Relaxed structures: In0.375Al0.625As0.5625Sb0.4375/AlSb on GaSb(001)

Each layer is strained to the substrate's lattice, and an alloy is one quasirandom cell.

A superlattice of the two layers (Al39As14In9Sb34), relaxed in r2SCAN:
96
Lattice="8.6394 0 0 0 8.6394 0 0 0 36.4566" pbc="T T T"
In 0.02 0.029 0.697
Al 4.256 0.033 0.663
Al 4.339 4.296 0.715
Al 8.601 4.293 0.739
As 2.161 4.285 1.955
As 2.262 0.053 2.08
As 6.456 4.269 2.14
Sb 6.353 0.037 2.306
In 2.203 6.454 3.458
In 2.202 2.213 3.615
Al 6.434 6.31 3.571
Al 6.433 2.32 3.743
As 8.573 2.228 5.019
Sb 8.588 6.45 5.07
As 4.376 2.31 5.192
Sb 4.363 6.343 5.204
In 8.609 0.137 6.603
In 4.345 0.097 6.669
In 0.08 4.217 6.736
Al 4.218 4.211 6.774
As 2.241 4.253 8.28
Sb 6.397 4.27 8.297
Sb 2.13 0.03 8.363
Sb 6.51 0.04 8.419
Al 2.097 6.316 9.693
Al 2.181 2.289 9.809
Al 6.578 6.429 9.814
Al 6.466 2.203 9.929
As 0.028 2.306 11.122
As 0.043 6.316 11.138
As 4.296 2.208 11.221
Sb 4.304 6.45 11.236
In 0.076 0.014 12.487
Al 4.233 0.133 12.59
Al 8.637 4.281 12.614
Al 4.339 4.204 12.704
As 2.148 4.262 13.912
As 2.234 0.062 13.989
As 6.506 4.245 14.05
Sb 6.418 0.04 14.104
Al 6.475 6.34 15.409
In 2.189 6.459 15.367
In 2.152 2.191 15.564
Al 6.5 2.264 15.615
As 4.418 2.193 17.025
As 8.553 2.185 17.045
Sb 4.408 6.446 17.042
Sb 8.574 6.465 17.007
Al 4.367 0.117 18.417
Al 8.603 0.111 18.426
Al 4.341 4.197 18.487
Al 8.629 4.219 18.468
Sb 2.167 0.042 19.94
Sb 6.482 0.04 20.028
Sb 2.16 4.28 20.003
Sb 6.489 4.287 20.046
Al 2.164 6.495 21.495
Al 6.481 6.486 21.544
Al 2.16 2.145 21.578
Al 6.486 2.159 21.621
Sb 0.015 2.154 23.147
Sb 4.311 2.157 23.142
Sb 0.015 6.485 23.085
Sb 4.309 6.485 23.088
Al 0.008 4.334 24.668
Al 4.313 4.333 24.67
Al 0.006 8.625 24.674
Al 4.315 8.628 24.675
Sb 2.159 4.327 26.236
Sb 6.48 4.328 26.223
Sb 2.158 8.634 26.232
Sb 6.481 8.633 26.221
Al 2.155 2.158 27.784
Al 6.48 2.156 27.777
Al 2.156 6.484 27.792
Al 6.48 6.485 27.785
Sb 4.318 2.148 29.335
Sb 8.636 2.156 29.348
Sb 4.318 6.494 29.335
Sb 8.636 6.487 29.345
Al 4.317 4.325 30.863
Al 8.631 4.326 30.895
Al 0.002 8.637 30.916
Al 4.309 8.638 30.916
Sb 2.17 4.331 32.422
Sb 6.457 4.333 32.432
Sb 2.154 8.632 32.494
Sb 6.475 8.632 32.466
Al 2.167 2.196 33.999
Al 6.458 2.176 33.982
Al 2.168 6.446 34.037
Al 6.456 6.469 34.024
Sb 8.622 2.263 35.501
Sb 4.322 2.18 35.559
Sb 8.623 6.382 35.556
Sb 4.319 6.47 35.618
